Relaxed point defects in ZrCu (P4/nmm)

Each is one defect in a periodic cell, named by the atoms that it adds and removes. Nearby atoms may have rearranged, and its site needn't be the most stable one. Unless it was free, the lattice is the bulk crystal's, which may come from another functional.

One Zr vacancy (Cu24Zr23, net moment 1 μB), relaxed in r2SCAN:
47
Lattice="6.591 -3.2955 -6.3796 6.591 3.2955 6.3796 3.2955 -6.591 6.3796" pbc="T T T"
Cu 7.455 -2.43 -2.258
Zr 4.236 -2.562 -2.067
Zr 7.337 -5.616 -2.037
Cu 9.051 -4.049 -0.651
Cu 5.824 -0.851 -0.662
Cu 8.994 -0.887 -0.688
Cu 9.068 -7.425 -0.62
Cu 2.45 -0.83 -0.638
Cu 7.383 -2.507 0.379
Cu 10.685 -5.768 0.603
Cu 10.731 -2.46 0.596
Cu 7.509 -5.861 0.667
Cu 4.022 -2.372 0.654
Zr 5.763 -4.121 1.984
Zr 9.052 -4.117 2.123
Zr 9.059 -0.857 2.132
Zr 5.774 -0.846 2.122
Zr 12.38 -0.802 2.143
Zr 9.128 -7.505 2.239
Zr 12.332 -7.422 2.193
Zr 12.362 -4.084 2.185
Zr 2.389 -0.754 2.242
Zr 4.138 -5.751 4.132
Zr 7.392 -5.782 4.166
Zr 10.703 -5.784 4.229
Zr 14 -5.733 4.207
Zr 4.122 -2.487 4.182
Zr 7.391 -2.507 4.199
Zr 10.688 -2.486 4.219
Zr 4.104 0.827 4.223
Zr 7.437 0.797 4.192
Cu 5.797 2.477 5.723
Cu 9.008 -4.164 5.766
Cu 5.777 -4.123 5.792
Cu 12.353 -4.083 5.786
Cu 5.772 -0.832 5.766
Cu 9.067 -0.838 5.792
Cu 4.134 -5.762 6.901
Cu 7.386 -5.824 6.978
Cu 10.722 -5.761 6.989
Cu 14.004 -5.806 6.953
Cu 7.408 -2.458 7
Cu 10.645 -2.532 7.01
Cu 7.415 0.851 6.966
Zr 12.402 -4.172 8.548
Zr 9.04 -4.132 8.545
Zr 9.017 -0.769 8.559

One Cu vacancy (Cu23Zr24), relaxed in r2SCAN:
47
Lattice="6.591 -3.2955 -6.3796 6.591 3.2955 6.3796 3.2955 -6.591 6.3796" pbc="T T T"
Zr 7.392 -5.747 -2.195
Zr 4.149 -2.487 -2.187
Zr 7.407 -2.477 -2.135
Cu 8.988 -7.344 -0.632
Cu 5.759 -4.131 -0.582
Cu 9.038 -4.138 -0.6
Cu 2.547 -0.888 -0.622
Cu 12.282 -0.892 -0.63
Cu 5.769 -0.826 -0.591
Cu 9.057 -0.828 -0.599
Cu 7.376 -5.759 0.619
Cu 10.709 -5.776 0.588
Cu 4.146 -2.495 0.625
Cu 7.398 -2.488 0.639
Cu 10.678 -2.512 0.61
Zr 9.089 -7.444 2.123
Zr 12.333 -7.438 2.125
Zr 12.358 -4.126 2.149
Zr 2.442 -0.796 2.122
Zr 12.383 -0.798 2.106
Zr 5.744 -4.143 2.216
Zr 9.052 -4.138 2.167
Zr 5.764 -0.818 2.172
Zr 9.067 -0.818 2.157
Zr 7.432 -5.782 4.224
Zr 10.71 -5.779 4.202
Zr 13.987 -5.773 4.214
Zr 4.102 -2.455 4.216
Zr 7.434 -2.461 4.209
Zr 10.723 -2.465 4.184
Zr 4.088 0.815 4.194
Zr 7.421 0.824 4.232
Zr 4.116 -5.765 4.39
Cu 5.83 -4.052 5.752
Cu 9.072 -4.113 5.769
Cu 12.349 -4.112 5.769
Cu 5.762 -0.821 5.757
Cu 9.094 -0.815 5.774
Cu 7.419 -5.751 6.983
Cu 10.707 -5.753 6.992
Cu 13.999 -5.747 6.972
Cu 10.707 -2.476 6.97
Cu 7.451 -2.444 7
Cu 7.429 0.811 6.98
Zr 9.078 -4.097 8.575
Zr 12.34 -4.099 8.576
Zr 9.089 -0.835 8.577
